Relaxed point defects in Ga3NaMg3Te8 (P-4)

Each is one defect in a periodic cell, named by the atoms that it adds and removes. Nearby atoms may have rearranged, and its site needn't be the most stable one. Unless it was free, the lattice is the bulk crystal's, which may come from another functional.

Na in place of one Te atom (Ga12Mg12Na5Te31, charge +2, atomic moments summing to 0.5 μB), relaxed in r2SCAN:
60
Lattice="-12.7147 0 0 0 -12.7147 0 -6.3573 -6.3573 12.4281" pbc="T T T"
Ga -6.428 -12.714 0.031
Ga -0.158 -6.445 0.02
Te -7.712 -7.841 1.306
Te -4.727 -4.562 1.34
Te -1.568 -1.798 1.327
Te -4.946 -11.047 1.441
Te -1.702 -8.118 1.383
Te -11.394 -11.091 1.461
Mg -8.649 -4.81 1.527
Te -7.843 -1.713 1.525
Te -11.405 -5.055 1.742
Na -10.573 -8.086 2.144
Mg -3.226 -12.799 2.867
Mg -9.673 -12.744 2.927
Ga -6.355 -9.395 2.961
Mg -3.214 -6.33 2.956
Ga -12.818 -3.179 3.033
Ga -12.99 -9.621 3.099
Ga -6.208 -3.156 3.088
Te -8.392 -10.557 4.289
Te -8.003 -4.64 4.278
Te -11.17 -14.484 4.499
Te -4.763 -8.072 4.544
Te -4.69 -14.429 4.604
Te -14.515 -11.126 4.581
Te -14.314 -4.695 4.589
Na -6.537 -12.478 5.88
Na -12.481 -6.693 5.894
Na -6.466 -6.31 6.158
Mg -9.518 -3.227 6.214
Na -12.757 -12.758 6.269
Mg -15.876 -15.96 6.394
Mg -3.266 -9.581 6.373
Mg -9.127 -9.832 6.824
Te -7.991 -14.273 7.884
Te -11.041 -4.878 7.915
Te -14.409 -7.916 7.974
Te -14.449 -14.314 8.134
Te -11.06 -11.193 8.127
Te -4.76 -11.212 8.076
Te -4.695 -4.85 8.063
Te -7.945 -7.86 8.213
Ga -9.469 -12.825 9.508
Mg -12.714 -15.991 9.58
Mg -6.402 -15.928 9.558
Ga -15.999 -12.784 9.59
Mg -12.721 -9.426 9.605
Ga -15.899 -6.39 9.571
Ga -9.602 -6.309 9.591
Mg -6.288 -9.56 9.743
Te -10.891 -14.373 11.087
Te -14.351 -11.244 11.126
Te -8.117 -11.225 11.13
Te -14.479 -17.543 11.171
Te -8.111 -17.526 11.163
Te -17.444 -14.297 11.204
Te -11.026 -7.862 11.191
Te -17.294 -7.923 11.252
Ga -12.453 -12.709 12.347
Ga -6.428 -6.42 12.42

Mg in place of one Te atom (Ga12Mg13Na4Te31, charge +2), loosely relaxed in r2SCAN:
60
Lattice="-12.7147 0 0 0 -12.7147 0 -6.3573 -6.3573 12.4281" pbc="T T T"
Ga -0.147 -6.337 0.095
Ga -6.312 -0.086 0.108
Ga -12.89 -12.122 0.494
Te -1.607 -8.134 1.262
Te -11.237 -4.663 1.293
Te -4.76 -4.714 1.329
Te -7.898 -1.825 1.292
Te -1.526 -1.597 1.325
Te -4.831 -11.063 1.368
Te -7.727 -7.937 1.564
Ga -12.882 -10.128 2.402
Mg -9.782 -6.436 2.934
Mg -3.112 -6.417 2.913
Ga -6.409 -3.39 2.877
Ga -12.747 -3.143 2.878
Mg -3.327 -12.907 2.957
Ga -6.237 -9.673 3.068
Mg -8.905 -13.255 3.475
Te -11.149 -8.633 4.019
Te -14.497 -11.059 4.336
Te -8.114 -4.711 4.41
Te -4.927 -14.615 4.466
Te -11.191 -14.398 4.464
Te -4.768 -8.049 4.497
Te -14.224 -4.674 4.453
Te -7.755 -11.075 4.665
Na -12.622 -6.761 5.935
Na -12.818 -12.617 6.17
Mg -9.597 -9.606 6.212
Na -6.477 -6.371 6.242
Mg -3.197 -3.269 6.177
Mg -9.669 -3.242 6.231
Mg -15.887 -9.503 6.263
Na -6.047 -12.752 6.496
Te -8.189 -14.253 7.893
Te -11.095 -4.952 7.885
Te -14.516 -14.289 7.958
Te -11.104 -11.102 8.03
Te -4.727 -4.735 7.997
Te -8.135 -8 8.063
Te -14.502 -7.851 8.061
Te -4.63 -10.882 8.249
Mg -12.636 -15.852 9.352
Mg -6.592 -15.954 9.451
Ga -9.59 -12.681 9.493
Ga -15.848 -12.63 9.488
Ga -9.575 -6.37 9.542
Mg -12.798 -9.492 9.595
Ga -16.093 -6.343 9.552
Mg -6.397 -9.288 9.878
Te -14.273 -17.613 10.969
Te -11.007 -14.312 11.047
Te -17.571 -14.178 10.956
Te -8.269 -17.409 11.124
Te -8.127 -11.179 11.127
Te -11.027 -7.922 11.142
Te -14.421 -11.233 11.185
Te -17.53 -7.434 11.443
Mg -15.635 -15.626 12.226
Ga -12.601 -12.718 12.35

Mg in place of one Te atom (Ga12Mg13Na4Te31, charge +4), loosely relaxed in r2SCAN:
60
Lattice="-12.7147 0 0 0 -12.7147 0 -6.3573 -6.3573 12.4281" pbc="T T T"
Ga -6.209 -6.455 0.018
Ga -0.116 -6.368 0.04
Ga -6.396 -12.683 0.147
Mg -9.552 -9.471 0.104
Te -11.44 -4.497 1.185
Te -1.628 -1.646 1.342
Te -1.686 -7.972 1.422
Te -4.81 -4.632 1.358
Te -4.971 -10.938 1.5
Te -7.878 -1.661 1.517
Te -11.317 -11.113 1.57
Te -7.865 -7.859 1.589
Mg -8.846 -5.102 1.783
Ga -13.281 -9.827 2.705
Mg -3.277 -12.725 2.916
Ga -12.869 -3.135 2.953
Ga -6.246 -3.124 3.048
Mg -3.306 -6.268 3.076
Mg -9.555 -12.822 3.154
Ga -6.402 -9.509 3.173
Te -7.991 -4.56 4.353
Te -11.243 -14.513 4.507
Te -8.331 -10.691 4.537
Te -14.214 -4.73 4.545
Te -4.682 -14.444 4.57
Te -14.433 -11.036 4.6
Te -4.816 -8.054 4.625
Na -12.437 -6.661 6.021
Na -6.399 -12.542 6.058
Na -6.605 -6.353 6.231
Mg -9.57 -3.192 6.231
Na -12.64 -12.675 6.281
Mg -15.797 -3.226 6.302
Mg -15.978 -9.483 6.434
Mg -9.07 -9.893 7.067
Te -8.147 -14.18 7.911
Te -4.714 -4.764 7.948
Te -14.401 -7.867 8.043
Te -10.966 -4.899 7.96
Te -14.418 -14.254 8.064
Te -4.719 -11.122 8.154
Te -11.159 -11.11 8.264
Te -7.889 -7.883 8.397
Mg -12.616 -15.89 9.449
Mg -6.542 -15.938 9.398
Ga -15.901 -12.708 9.549
Ga -16.003 -6.32 9.469
Ga -9.612 -12.792 9.601
Ga -9.583 -6.322 9.686
Mg -12.809 -9.391 9.774
Mg -6.257 -9.586 9.946
Te -14.341 -17.544 11.011
Te -17.571 -14.237 10.998
Te -8.098 -17.453 11.205
Te -10.954 -14.417 11.18
Te -8.191 -11.248 11.187
Te -14.414 -11.289 11.276
Te -17.226 -7.796 11.267
Te -11.041 -7.834 11.288
Ga -6.435 -6.397 12.376

Mg in place of one Te atom (Ga12Mg13Na4Te31, charge +1, atomic moments summing to 0.6 μB), loosely relaxed in r2SCAN:
60
Lattice="-12.7147 0 0 0 -12.7147 0 -6.3573 -6.3573 12.4281" pbc="T T T"
Ga -0.201 -6.351 0.146
Ga -6.327 -0.064 0.089
Ga -12.682 -12.169 0.422
Te -1.514 -1.613 1.248
Te -11.255 -4.667 1.301
Te -4.78 -4.723 1.326
Te -7.898 -1.806 1.289
Te -4.837 -11.048 1.352
Te -1.597 -8.125 1.368
Te -7.773 -7.958 1.555
Ga -12.676 -10.096 2.506
Ga -12.8 -3.133 2.837
Mg -3.241 -12.874 2.903
Mg -3.135 -6.41 2.933
Ga -6.376 -3.329 2.872
Mg -9.745 -6.354 2.994
Ga -6.26 -9.674 3.062
Mg -8.99 -13.2 3.416
Te -11.044 -8.444 4.214
Te -4.853 -14.57 4.421
Te -11.234 -14.382 4.435
Te -14.511 -11.042 4.362
Te -8.073 -4.627 4.42
Te -4.805 -8.058 4.513
Te -14.248 -4.651 4.454
Te -7.789 -11.077 4.656
Na -12.655 -6.686 5.96
Na -12.828 -12.588 6.178
Na -6.498 -6.351 6.238
Mg -9.698 -3.198 6.211
Mg -3.192 -3.243 6.183
Mg -3.217 -9.574 6.252
Mg -9.539 -9.528 6.279
Na -6.07 -12.786 6.433
Te -8.181 -14.271 7.895
Te -11.127 -4.905 7.869
Te -14.514 -14.276 7.976
Te -11.068 -11.11 8.03
Te -14.483 -7.915 7.994
Te -4.705 -4.747 7.984
Te -8.11 -7.952 8.106
Te -4.674 -10.96 8.229
Mg -12.666 -15.855 9.384
Mg -6.601 -15.997 9.455
Ga -15.89 -12.664 9.517
Ga -9.587 -12.711 9.5
Ga -16.079 -6.436 9.481
Ga -9.597 -6.308 9.536
Mg -12.799 -9.524 9.582
Mg -6.408 -9.362 9.842
Te -14.326 -17.632 10.959
Te -17.61 -14.199 10.987
Te -8.243 -17.447 11.128
Te -11 -14.338 11.065
Te -8.148 -11.197 11.125
Te -11.055 -7.898 11.11
Te -14.426 -11.253 11.183
Te -17.443 -7.636 11.304
Mg -15.748 -15.717 12.294
Ga -12.617 -12.751 12.36

Mg in place of one Te atom (Ga12Mg13Na4Te31, charge +3, atomic moments summing to 0.5 μB), loosely relaxed in r2SCAN:
60
Lattice="-12.7147 0 0 0 -12.7147 0 -6.3573 -6.3573 12.4281" pbc="T T T"
Ga -0.056 -12.685 0.017
Ga -6.225 -6.466 0.004
Ga -6.398 -12.688 0.143
Mg -9.594 -9.537 0.132
Ga -0.203 -6.394 0.113
Te -11.462 -4.506 1.184
Te -4.821 -4.653 1.349
Te -1.62 -1.627 1.345
Te -1.656 -8.086 1.446
Te -4.977 -10.935 1.488
Te -7.878 -1.665 1.504
Te -11.342 -11.077 1.635
Te -7.875 -7.883 1.574
Mg -8.886 -5.165 1.798
Mg -3.21 -12.645 2.921
Mg -3.252 -6.328 2.99
Ga -12.87 -3.127 2.96
Ga -6.238 -3.12 3.029
Mg -9.596 -12.799 3.082
Ga -6.393 -9.502 3.178
Ga -12.852 -9.368 3.204
Te -7.991 -4.554 4.341
Te -11.248 -14.492 4.514
Te -4.656 -14.423 4.526
Te -8.308 -10.721 4.529
Te -14.227 -4.74 4.528
Te -14.455 -10.961 4.583
Te -4.825 -8.026 4.618
Na -12.43 -6.785 5.866
Na -6.415 -12.588 6.058
Na -12.738 -12.643 6.242
Na -6.601 -6.335 6.234
Mg -9.599 -3.211 6.225
Mg -15.806 -3.224 6.278
Mg -15.981 -9.526 6.409
Mg -9.095 -9.887 7.024
Te -8.151 -14.227 7.917
Te -11.012 -4.957 7.91
Te -14.406 -7.876 8.019
Te -4.707 -4.759 7.954
Te -14.43 -14.276 8.075
Te -11.162 -11.14 8.232
Te -4.74 -11.136 8.158
Te -7.901 -7.895 8.373
Mg -12.612 -15.914 9.434
Mg -6.52 -15.941 9.436
Ga -15.992 -6.335 9.462
Ga -9.605 -12.798 9.592
Ga -15.93 -12.732 9.559
Mg -12.809 -9.406 9.75
Ga -9.583 -6.318 9.664
Mg -6.259 -9.581 9.944
Te -14.339 -17.55 11.004
Te -17.588 -14.227 11.046
Te -8.114 -17.453 11.2
Te -10.957 -14.423 11.169
Te -8.191 -11.246 11.168
Te -14.425 -11.296 11.265
Te -17.251 -7.769 11.264
Te -11.044 -7.834 11.27

Ga in place of one Te atom (Ga13Mg12Na4Te31, charge +1), relaxed in r2SCAN:
60
Lattice="-12.7147 0 0 0 -12.7147 0 -6.3573 -6.3573 12.4281" pbc="T T T"
Ga -6.31 -6.402 0.031
Ga -0.114 -6.368 0.034
Ga -11.681 -10.445 0.941
Te -7.806 -1.834 1.23
Te -1.355 -1.496 1.221
Te -4.854 -11.016 1.284
Te -11.215 -4.67 1.26
Te -4.752 -4.711 1.328
Te -7.88 -8.048 1.364
Te -1.601 -8.017 1.41
Mg -3.039 -12.599 2.805
Ga -12.735 -3.153 2.791
Ga -6.376 -9.595 2.891
Ga -12.497 -9.213 2.946
Mg -9.456 -6.234 2.87
Ga -6.202 -3.158 2.871
Mg -3.273 -6.413 2.987
Mg -9.049 -13.317 3.3
Te -8.169 -10.952 4.309
Te -14.108 -10.876 4.332
Te -14.412 -4.51 4.319
Te -4.735 -14.268 4.368
Te -7.877 -4.507 4.414
Te -11.21 -14.491 4.478
Te -4.804 -8.235 4.513
Te -11.04 -7.802 4.572
Mg -3.239 -15.814 6.173
Na -12.817 -12.717 6.235
Na -6.393 -12.52 6.164
Mg -15.81 -9.674 6.232
Na -6.415 -6.388 6.167
Na -12.92 -6.205 6.184
Mg -9.621 -9.516 6.265
Mg -9.591 -3.233 6.254
Te -8.114 -14.242 7.895
Te -4.648 -4.773 7.918
Te -11.063 -11.142 8.008
Te -14.42 -7.986 7.973
Te -8.053 -8.014 8.004
Te -11.044 -4.835 8.004
Te -14.414 -14.417 8.065
Te -4.549 -11.268 8.104
Mg -6.472 -15.937 9.411
Ga -15.88 -6.356 9.437
Ga -9.558 -12.712 9.5
Ga -9.581 -6.457 9.475
Mg -12.669 -15.957 9.642
Ga -15.841 -12.903 9.63
Mg -12.771 -9.581 9.591
Mg -6.297 -9.581 9.56
Te -8.141 -17.559 10.983
Te -17.307 -7.87 11.041
Te -14.482 -17.567 11.133
Te -10.958 -14.265 11.128
Te -8.068 -11.181 11.064
Te -11.033 -7.939 11.115
Te -17.553 -14.456 11.228
Te -14.44 -11.296 11.169
Ga -18.904 -18.88 12.212
Ga -12.719 -6.368 12.391

Ga in place of one Te atom (Ga13Mg12Na4Te31, charge +3), relaxed in r2SCAN:
60
Lattice="-12.7147 0 0 0 -12.7147 0 -6.3573 -6.3573 12.4281" pbc="T T T"
Ga -6.413 -12.648 0.045
Te -11.285 -11.099 1.311
Te -7.851 -8.002 1.35
Te -11.399 -4.607 1.25
Te -4.797 -4.645 1.349
Te -1.61 -1.686 1.346
Te -1.655 -7.994 1.366
Te -7.845 -1.657 1.445
Te -4.924 -10.986 1.472
Mg -8.806 -5.316 1.789
Ga -13.128 -9.821 2.625
Ga -10.276 -8.664 2.813
Mg -9.648 -12.809 2.922
Mg -3.205 -12.705 2.931
Ga -12.824 -3.168 2.946
Ga -6.346 -9.426 3.021
Mg -3.248 -6.306 3.031
Ga -6.247 -3.095 3
Te -8.441 -10.58 4.338
Te -7.95 -4.598 4.314
Te -11.179 -14.508 4.452
Te -14.254 -4.692 4.542
Te -4.696 -14.409 4.553
Te -14.318 -10.989 4.557
Te -4.788 -8.07 4.588
Na -6.51 -12.526 5.962
Na -12.501 -6.643 5.994
Na -12.672 -12.767 6.25
Na -6.486 -6.301 6.214
Mg -9.541 -3.22 6.206
Mg -15.837 -15.916 6.327
Mg -15.939 -9.535 6.393
Mg -9.158 -9.874 6.948
Te -8.082 -14.242 7.905
Te -11.017 -4.871 7.931
Te -14.397 -7.895 8.023
Te -4.674 -4.779 8.005
Te -14.42 -14.275 8.085
Te -4.71 -11.21 8.057
Te -11.154 -11.163 8.203
Te -7.937 -7.878 8.244
Mg -12.725 -15.979 9.534
Mg -6.394 -15.873 9.505
Ga -9.559 -12.808 9.545
Ga -15.902 -6.307 9.531
Ga -15.968 -12.79 9.584
Ga -9.602 -6.32 9.603
Mg -6.269 -9.602 9.748
Mg -12.781 -9.406 9.728
Te -8.09 -17.5 11.128
Te -10.954 -14.397 11.13
Te -8.138 -11.244 11.114
Te -14.468 -17.495 11.154
Te -17.406 -14.322 11.186
Te -14.445 -11.24 11.226
Te -17.261 -7.89 11.179
Te -11.025 -7.828 11.236
Ga -12.544 -12.714 12.322
Ga -6.455 -6.48 12.291
Ga -6.425 -12.764 12.372

Ga in place of one Te atom (Ga13Mg12Na4Te31, charge -1), relaxed in r2SCAN:
60
Lattice="-12.7147 0 0 0 -12.7147 0 -6.3573 -6.3573 12.4281" pbc="T T T"
Ga -12.604 -12.577 0.025
Ga -6.356 -6.383 0.018
Ga -0.06 -6.326 0.008
Ga -6.375 -0.007 0.002
Te -1.516 -1.693 1.239
Te -4.839 -11.015 1.311
Te -1.556 -7.996 1.334
Te -4.804 -4.678 1.31
Te -11.197 -4.637 1.299
Te -7.853 -1.74 1.332
Te -7.883 -8.057 1.378
Ga -11.244 -11.408 1.713
Ga -12.522 -9.531 2.695
Mg -3.098 -12.699 2.829
Mg -9.335 -12.714 2.945
Ga -6.308 -9.519 2.935
Mg -9.538 -6.311 2.896
Mg -3.143 -6.325 2.894
Ga -6.301 -3.187 2.888
Ga -12.727 -3.125 2.852
Te -14.271 -10.932 4.337
Te -11.116 -14.427 4.415
Te -4.72 -14.42 4.387
Te -11.104 -7.999 4.433
Te -14.295 -4.576 4.425
Te -7.928 -4.59 4.427
Te -7.835 -10.945 4.536
Te -4.715 -8.068 4.45
Mg -3.182 -15.877 6.215
Na -6.313 -12.794 6.244
Na -12.781 -12.703 6.161
Mg -15.857 -9.61 6.189
Mg -9.571 -9.487 6.181
Na -12.756 -6.353 6.192
Na -6.366 -6.359 6.204
Mg -9.591 -3.184 6.203
Te -14.447 -14.307 8.029
Te -8.122 -14.316 7.986
Te -4.627 -11.16 8.01
Te -11.026 -11.12 7.965
Te -14.443 -7.971 7.981
Te -8.122 -7.923 7.978
Te -4.641 -4.756 7.991
Te -11.069 -4.74 7.986
Ga -9.572 -12.706 9.5
Mg -6.379 -9.523 9.499
Ga -15.936 -6.413 9.508
Ga -9.571 -6.315 9.497
Mg -12.768 -15.912 9.605
Mg -6.413 -15.918 9.552
Ga -15.917 -12.749 9.564
Mg -12.735 -9.55 9.558
Te -8.08 -11.168 11.048
Te -17.409 -7.922 11.045
Te -14.499 -17.579 11.138
Te -8.09 -17.561 11.078
Te -17.44 -14.266 11.137
Te -11.025 -14.25 11.099
Te -14.423 -11.214 11.128
Te -11.036 -7.87 11.082

Ga in place of one Te atom (Ga13Mg12Na4Te31, charge -3), relaxed in r2SCAN:
60
Lattice="-12.7147 0 0 0 -12.7147 0 -6.3573 -6.3573 12.4281" pbc="T T T"
Ga -12.619 -12.496 0.072
Ga -12.743 -6.759 0.171
Te -1.497 -1.688 1.233
Te -4.805 -11.019 1.325
Ga -11.2 -10.884 1.281
Te -7.769 -7.987 1.318
Te -11.234 -4.816 1.267
Te -4.747 -4.571 1.304
Te -7.882 -1.614 1.339
Te -1.785 -8.032 1.571
Mg -9.468 -12.367 2.65
Ga -12.707 -9.663 2.779
Ga -12.667 -3.132 2.795
Ga -6.323 -3.121 2.846
Mg -3.1 -12.732 2.87
Ga -6.278 -9.472 2.911
Mg -9.525 -6.39 2.878
Mg -3.191 -6.158 2.99
Te -11.02 -14.318 4.227
Te -4.732 -14.442 4.42
Te -11.102 -8.073 4.427
Te -7.935 -4.591 4.364
Te -14.337 -11.016 4.49
Te -7.847 -10.924 4.453
Te -4.774 -7.955 4.452
Te -14.215 -4.505 4.467
Mg -9.53 -15.803 6.104
Na -12.748 -12.857 6.198
Na -6.309 -12.712 6.233
Mg -9.53 -9.504 6.178
Mg -3.219 -9.502 6.171
Na -12.7 -6.367 6.165
Mg -15.825 -15.824 6.28
Na -6.469 -6.351 6.26
Te -10.926 -11.207 7.94
Te -4.7 -10.96 7.886
Te -11.045 -4.65 7.881
Te -7.97 -14.415 8.002
Te -14.397 -7.96 7.956
Te -8.164 -7.953 8.048
Te -4.612 -4.801 7.968
Te -14.559 -14.212 8.069
Mg -12.799 -15.795 9.447
Ga -9.636 -6.268 9.446
Ga -9.465 -12.799 9.487
Mg -12.705 -9.618 9.51
Mg -6.34 -9.541 9.516
Ga -15.893 -6.432 9.508
Mg -6.333 -16.065 9.693
Ga -16.401 -12.827 9.872
Te -14.401 -17.546 11.037
Te -11.067 -7.848 11.008
Te -8.19 -17.578 11.067
Te -11.016 -14.256 11.059
Te -7.846 -11.447 11.06
Te -14.34 -11.136 11.104
Te -17.413 -7.879 11.071
Te -17.467 -15.11 11.836
Ga -12.715 -19.051 12.398
Ga -12.648 -12.611 12.367

Ga in place of one Te atom (Ga13Mg12Na4Te31, charge +2, atomic moments summing to 0.5 μB), relaxed in r2SCAN:
60
Lattice="-12.7147 0 0 0 -12.7147 0 -6.3573 -6.3573 12.4281" pbc="T T T"
Ga -6.425 -12.645 0.036
Ga -0.121 -6.446 0.009
Te -11.431 -4.584 1.23
Te -7.878 -7.942 1.317
Te -4.748 -4.624 1.331
Te -1.637 -1.681 1.344
Te -11.311 -11.106 1.358
Te -1.634 -8.091 1.39
Te -7.837 -1.677 1.438
Te -4.956 -10.964 1.458
Mg -8.83 -5.278 1.744
Mg -9.671 -12.811 2.866
Mg -3.207 -12.657 2.917
Ga -10.285 -8.817 2.903
Ga -12.842 -3.16 2.946
Ga -12.839 -9.531 3.011
Ga -6.393 -9.38 2.991
Mg -3.199 -6.339 2.964
Ga -6.225 -3.116 2.991
Te -7.964 -4.596 4.291
Te -11.195 -14.49 4.449
Te -8.412 -10.632 4.36
Te -4.679 -14.414 4.535
Te -14.249 -4.71 4.541
Te -14.388 -10.983 4.555
Te -4.796 -8.051 4.557
Na -12.486 -6.726 5.926
Na -6.473 -12.532 5.967
Na -12.738 -12.737 6.224
Na -6.491 -6.297 6.198
Mg -9.548 -3.213 6.183
Mg -15.838 -15.927 6.317
Mg -15.95 -9.547 6.371
Mg -9.172 -9.872 6.93
Te -8.064 -14.257 7.884
Te -11.029 -4.89 7.888
Te -14.414 -7.895 8.014
Te -4.684 -4.776 8.003
Te -14.433 -14.287 8.087
Te -4.714 -11.195 8.08
Te -11.154 -11.184 8.182
Te -7.939 -7.884 8.233
Mg -12.708 -15.979 9.515
Mg -6.394 -15.874 9.527
Ga -9.548 -12.827 9.525
Ga -15.917 -6.311 9.535
Ga -15.971 -12.789 9.602
Ga -9.597 -6.305 9.585
Mg -12.787 -9.421 9.707
Mg -6.278 -9.6 9.771
Te -14.461 -17.492 11.128
Te -8.112 -17.49 11.135
Te -10.92 -14.419 11.105
Te -8.138 -11.269 11.103
Te -17.422 -14.308 11.199
Te -14.4 -11.265 11.221
Te -17.288 -7.871 11.192
Te -11.038 -7.815 11.204
Ga -6.463 -6.435 12.35
Ga -12.5 -12.766 12.368

Ga in place of one Te atom (Ga13Mg12Na4Te31, charge -4, atomic moments summing to 0.5 μB), relaxed in r2SCAN:
60
Lattice="-12.7147 0 0 0 -12.7147 0 -6.3573 -6.3573 12.4281" pbc="T T T"
Ga -12.683 -12.522 0.099
Ga -12.702 -6.798 0.129
Te -11.237 -4.876 1.204
Te -4.793 -11.034 1.316
Ga -11.224 -10.928 1.278
Te -7.761 -7.988 1.317
Te -4.745 -4.571 1.31
Te -1.528 -1.69 1.251
Te -7.871 -1.61 1.331
Te -1.784 -8.029 1.543
Mg -9.44 -12.343 2.663
Ga -12.723 -9.667 2.763
Mg -9.547 -6.397 2.828
Mg -3.112 -12.745 2.862
Ga -6.241 -9.458 2.944
Ga -12.573 -3.09 2.856
Ga -6.329 -3.125 2.851
Mg -3.149 -6.137 3
Te -10.912 -14.142 4.317
Te -7.97 -4.586 4.345
Te -4.756 -14.441 4.438
Te -11.114 -8.074 4.416
Te -14.367 -11 4.487
Te -7.845 -10.925 4.46
Te -4.737 -7.885 4.468
Te -14.245 -4.5 4.489
Mg -9.496 -15.729 6.1
Na -12.792 -12.842 6.208
Mg -9.552 -9.53 6.154
Mg -3.221 -9.463 6.178
Na -12.722 -6.363 6.151
Na -6.486 -6.322 6.243
Mg -15.854 -15.867 6.281
Na -6.312 -12.692 6.254
Te -11.035 -4.631 7.843
Te -10.938 -11.213 7.933
Te -4.686 -10.944 7.898
Te -7.935 -14.414 8.034
Te -14.383 -7.96 7.98
Te -8.168 -7.964 8.013
Te -4.629 -4.824 7.987
Te -14.59 -14.235 8.068
Mg -12.802 -15.804 9.426
Ga -9.641 -6.272 9.413
Ga -9.469 -12.796 9.484
Mg -12.692 -9.629 9.506
Mg -6.356 -9.544 9.518
Ga -15.904 -6.445 9.529
Mg -6.339 -16.103 9.703
Ga -16.404 -12.824 9.913
Te -14.382 -17.565 11.035
Te -11.024 -14.26 11.048
Te -11.047 -7.871 10.977
Te -8.213 -17.59 11.054
Te -7.859 -11.454 11.051
Te -14.324 -11.127 11.104
Te -17.437 -7.884 11.088
Te -17.467 -15.199 11.818
Ga -12.65 -12.612 12.376
Ga -12.681 -6.356 12.387

Ga in place of one Mg atom (Ga13Mg11Na4Te32, charge -1), relaxed in r2SCAN:
60
Lattice="-12.7147 0 0 0 -12.7147 0 -6.3573 -6.3573 12.4281" pbc="T T T"
Te -4.8 -10.981 1.313
Te -11.208 -4.677 1.26
Te -4.884 -4.653 1.261
Te -1.518 -1.695 1.296
Te -7.875 -1.637 1.298
Te -11.194 -10.995 1.36
Te -7.861 -8.104 1.356
Te -1.567 -8.03 1.365
Mg -3.172 -12.713 2.823
Mg -9.541 -6.364 2.799
Mg -9.516 -12.674 2.902
Ga -12.73 -9.511 2.928
Ga -6.273 -9.515 2.941
Mg -3.217 -6.301 2.881
Ga -12.693 -3.186 2.878
Ga -6.368 -3.156 2.852
Te -11.134 -14.404 4.412
Te -4.765 -14.438 4.39
Te -14.353 -10.962 4.423
Te -7.921 -10.937 4.433
Te -11.139 -8.025 4.427
Te -14.303 -4.625 4.428
Te -7.988 -4.6 4.361
Te -4.715 -8.038 4.497
Mg -9.557 -15.867 6.174
Na -12.807 -12.741 6.187
Na -6.378 -12.726 6.188
Mg -9.5 -9.469 6.191
Na -6.438 -6.34 6.174
Mg -3.187 -3.18 6.189
Mg -15.851 -9.508 6.314
Na -12.831 -6.428 6.295
Te -10.893 -11.218 7.789
Te -4.561 -4.875 7.928
Te -8.033 -14.382 7.972
Te -14.523 -14.283 8.019
Te -4.693 -11.126 8.007
Te -8.109 -7.891 8.047
Te -11.019 -4.734 7.95
Te -14.296 -8.147 8.193
Ga -9.512 -12.73 9.415
Mg -6.273 -15.978 9.462
Mg -12.735 -15.865 9.519
Ga -15.805 -6.446 9.495
Ga -16.028 -12.761 9.575
Mg -6.374 -9.504 9.569
Ga -9.508 -6.202 9.552
Ga -12.47 -9.838 9.909
Te -11.058 -14.177 11.039
Te -14.426 -17.529 11.07
Te -7.971 -17.43 11.098
Te -17.454 -14.348 11.114
Te -8.082 -11.21 11.055
Te -17.367 -7.869 11.112
Te -14.688 -11.281 11.232
Te -10.882 -7.7 11.165
Ga -19.064 -19.041 12.422
Ga -12.69 -19.005 12.406
Ga -6.404 -12.753 12.396
Ga -12.821 -12.719 12.395
